Relaxed structures: F-43m CuBr(110) on Fdd2 Au2O3(110)

3 cells of CuBr(110) on 2 of Au2O3(110), with [1-10] along [001]; the film is strained by −1.4% and −3.3% in the plane and +2.6% along its normal. The learned potential PET-MAD placed the film on the substrate, for up to three pairs of terminations. DFT then relaxed up to 6 Å on each side of the interface, with the rest of the substrate held and the rest of the film rigid, and the same atoms of each slab alone.

The interface (48 Au, 36 Br, 36 Cu and 72 O atoms), relaxed in r2SCAN+rVV10:
192
Lattice="3.8468 0 0 0 16.63 0 0 0 61.44" pbc="T T F"
O 0.167 3.611 6.619
O 0.167 11.926 6.619
Au 0.316 5.36 7.519
Au 0.316 13.675 7.519
O 3.359 1.013 7.761
O 3.359 9.328 7.761
Au 2.754 2.865 7.939
Au 2.754 11.18 7.939
O 2.236 5.011 7.983
O 2.236 13.326 7.983
O 0.481 6.811 9.004
O 0.481 15.126 9.004
Au 0.859 0.483 9.126
Au 0.859 8.798 9.126
O 1.38 2.389 9.386
O 1.38 10.704 9.386
Au 1.891 5.619 9.941
Au 1.891 13.934 9.941
O 2.157 0.024 10.57
O 3.134 4.237 10.58
O 2.157 8.339 10.57
O 3.134 12.552 10.58
Au 1.898 2.879 11.295
Au 1.898 11.194 11.295
O 1.437 6.025 11.843
O 1.437 14.34 11.843
O 0.482 1.623 12.116
Au 0.94 7.958 12.056
O 0.482 9.938 12.116
Au 0.94 16.273 12.056
O 2.405 3.504 13.161
Au 2.864 5.484 13.221
O 2.405 11.819 13.161
Au 2.864 13.799 13.221
O 3.367 7.418 13.458
O 3.367 15.733 13.458
Au 3.825 2.235 13.966
Au 3.825 10.55 13.966
O 1.222 0.893 14.677
O 0.26 5.05 14.677
O 1.222 9.208 14.677
O 0.26 13.365 14.677
Au 3.825 7.865 15.388
Au 3.825 16.18 15.388
O 3.367 2.683 15.896
O 3.367 10.998 15.896
Au 2.864 4.617 16.133
Au 2.864 12.932 16.133
O 2.405 6.597 16.192
O 2.405 14.912 16.192
O 0.482 0.162 17.238
O 0.482 8.477 17.238
Au 0.94 2.143 17.297
Au 0.94 10.458 17.297
O 1.444 4.077 17.534
O 1.444 12.392 17.534
Au 1.902 7.209 18.042
Au 1.902 15.524 18.042
O 2.184 1.709 18.753
O 3.146 5.867 18.753
O 2.184 10.024 18.753
O 3.146 14.182 18.753
Au 1.902 4.524 19.465
Au 1.902 12.839 19.465
O 1.444 7.656 19.973
O 1.444 15.971 19.973
Au 0.94 1.275 20.209
Au 0.94 9.59 20.209
O 0.482 3.256 20.269
O 0.482 11.571 20.269
O 2.405 5.136 21.314
O 2.405 13.451 21.314
Au 2.864 7.116 21.374
Au 2.864 15.431 21.374
O 3.367 0.735 21.611
O 3.367 9.05 21.611
Au 3.825 3.868 22.119
Au 3.825 12.183 22.119
O 1.222 2.525 22.83
O 0.26 6.683 22.83
O 1.222 10.84 22.83
O 0.26 14.998 22.83
Au 3.825 1.183 23.541
Au 3.825 9.498 23.541
O 3.367 4.315 24.049
O 3.367 12.63 24.049
Au 2.864 6.249 24.286
O 2.405 8.229 24.346
Au 2.864 14.564 24.286
O 2.405 16.544 24.346
O 0.455 1.802 25.378
Au 0.941 3.773 25.431
O 0.501 10.106 25.385
Au 0.944 12.09 25.453
O 1.458 5.698 25.68
O 1.454 14.018 25.712
Au 1.838 0.522 26.19
Au 1.924 8.833 26.195
O 2.18 3.33 26.87
O 3.157 7.499 26.915
O 2.199 11.651 26.892
O 3.106 15.838 26.906
Au 1.908 6.141 27.601
Au 1.962 14.444 27.64
O 1.316 0.981 28.064
O 1.503 9.263 28.122
Au 0.931 2.908 28.325
Au 1.015 11.173 28.38
O 0.544 4.879 28.453
O 0.611 13.13 28.536
O 2.317 6.756 29.457
O 2.53 15.048 29.474
Au 3.057 0.398 29.599
Au 2.954 8.671 29.613
O 3.586 2.335 29.866
O 3.704 10.513 29.936
Au 0.003 5.714 30.334
Au 0.08 13.862 30.38
Cu 2.401 3.533 30.61
Cu 2.445 11.577 30.692
O 1.35 4.766 31.348
Cu 1.052 0.145 31.372
O 1.241 12.648 31.503
Br 0.113 7.84 31.945
Br 3.476 15.118 32.42
Br 1.765 2.072 32.619
Cu 0.185 11.663 32.676
Br 2.31 10.845 34.006
Br 2.325 5.482 34.208
Cu 0.397 6.893 34.225
Cu 0.342 1.182 34.313
Br 2.311 16.532 35.012
Cu 2.345 4.257 36.207
Cu 2.474 9.811 36.169
Br 0.513 13.451 36.214
Br 0.514 8.267 36.305
Br 0.423 2.788 36.401
Cu 2.456 14.778 36.638
Cu 0.479 1.372 38.373
Br 2.401 5.445 38.374
Cu 0.479 6.916 38.373
Br 2.401 10.988 38.374
Cu 0.479 12.459 38.373
Br 2.401 16.531 38.374
Br 0.478 2.673 40.414
Cu 2.402 4.144 40.413
Br 0.478 8.216 40.414
Cu 2.402 9.687 40.413
Br 0.478 13.76 40.414
Cu 2.402 15.231 40.413
Cu 0.479 1.372 42.453
Br 2.401 5.445 42.453
Cu 0.479 6.916 42.453
Br 2.401 10.988 42.453
Cu 0.479 12.459 42.453
Br 2.401 16.531 42.453
Br 0.478 2.673 44.493
Cu 2.402 4.144 44.493
Br 0.478 8.216 44.493
Cu 2.402 9.687 44.493
Br 0.478 13.76 44.493
Cu 2.402 15.231 44.493
Cu 0.479 1.372 46.533
Br 2.401 5.445 46.533
Cu 0.479 6.916 46.533
Br 2.401 10.988 46.533
Cu 0.479 12.459 46.533
Br 2.401 16.531 46.533
Br 0.478 2.673 48.573
Cu 2.402 4.144 48.572
Br 0.478 8.216 48.573
Cu 2.402 9.687 48.572
Br 0.478 13.76 48.573
Cu 2.402 15.231 48.572
Br 2.404 0.101 50.441
Br 2.404 5.644 50.441
Br 2.404 11.188 50.441
Cu 0.483 1.493 50.909
Cu 0.483 7.036 50.909
Cu 0.483 12.58 50.909
Br 0.476 3.16 52.573
Br 0.476 8.704 52.573
Br 0.476 14.247 52.573
Cu 2.397 4.839 52.702
Cu 2.397 10.382 52.702
Cu 2.397 15.926 52.702
Cu 0.483 0.934 53.515
Cu 0.483 6.477 53.515
Cu 0.483 12.02 53.515
Br 2.405 0.297 54.831
Br 2.405 5.84 54.831
Br 2.405 11.383 54.831

The strained slab of F-43m CuBr(110) alone (36 Br and 36 Cu atoms), relaxed in r2SCAN+rVV10:
72
Lattice="3.8468 0 0 0 16.63 0 0 0 35.84" pbc="T T F"
Br 0.465 3.082 6.566
Br 0.464 8.625 6.562
Br 0.465 14.159 6.565
Cu 2.389 3.717 7.881
Cu 2.388 9.262 7.881
Cu 2.391 14.8 7.88
Cu 0.461 2.083 8.695
Cu 0.46 7.631 8.692
Cu 0.459 13.171 8.697
Br 2.386 0.399 8.821
Br 2.385 5.947 8.821
Br 2.384 11.487 8.824
Cu 2.391 4.274 10.478
Cu 2.39 9.815 10.481
Cu 2.392 15.357 10.476
Br 0.466 2.884 10.955
Br 0.465 8.425 10.953
Br 0.465 13.971 10.955
Cu 0.463 1.38 12.82
Br 2.386 5.452 12.82
Cu 0.463 6.923 12.82
Br 2.386 10.995 12.82
Cu 0.463 12.466 12.82
Br 2.386 16.539 12.82
Br 0.462 2.68 14.86
Cu 2.387 4.151 14.86
Br 0.462 8.224 14.86
Cu 2.387 9.695 14.86
Br 0.462 13.767 14.86
Cu 2.387 15.238 14.86
Cu 0.463 1.38 16.899
Br 2.386 5.452 16.9
Cu 0.463 6.923 16.899
Br 2.386 10.995 16.9
Cu 0.463 12.466 16.899
Br 2.386 16.539 16.9
Br 0.462 2.68 18.94
Cu 2.387 4.151 18.939
Br 0.462 8.224 18.94
Cu 2.387 9.695 18.939
Br 0.462 13.767 18.94
Cu 2.387 15.238 18.939
Cu 0.463 1.38 20.979
Br 2.386 5.452 20.98
Cu 0.463 6.923 20.979
Br 2.386 10.995 20.98
Cu 0.463 12.466 20.979
Br 2.386 16.539 20.98
Br 0.462 2.68 23.019
Cu 2.387 4.151 23.019
Br 0.462 8.224 23.019
Cu 2.387 9.695 23.019
Br 0.462 13.767 23.019
Cu 2.387 15.238 23.019
Br 2.388 0.108 24.888
Br 2.388 5.652 24.888
Br 2.388 11.195 24.888
Cu 0.467 1.5 25.356
Cu 0.467 7.044 25.356
Cu 0.467 12.587 25.356
Br 0.461 3.167 27.02
Br 0.461 8.711 27.02
Br 0.461 14.254 27.02
Cu 2.382 4.846 27.148
Cu 2.382 10.39 27.148
Cu 2.382 15.933 27.148
Cu 0.467 0.941 27.961
Cu 0.467 6.484 27.961
Cu 0.467 12.027 27.961
Br 2.389 0.304 29.278
Br 2.389 5.847 29.278
Br 2.389 11.39 29.278
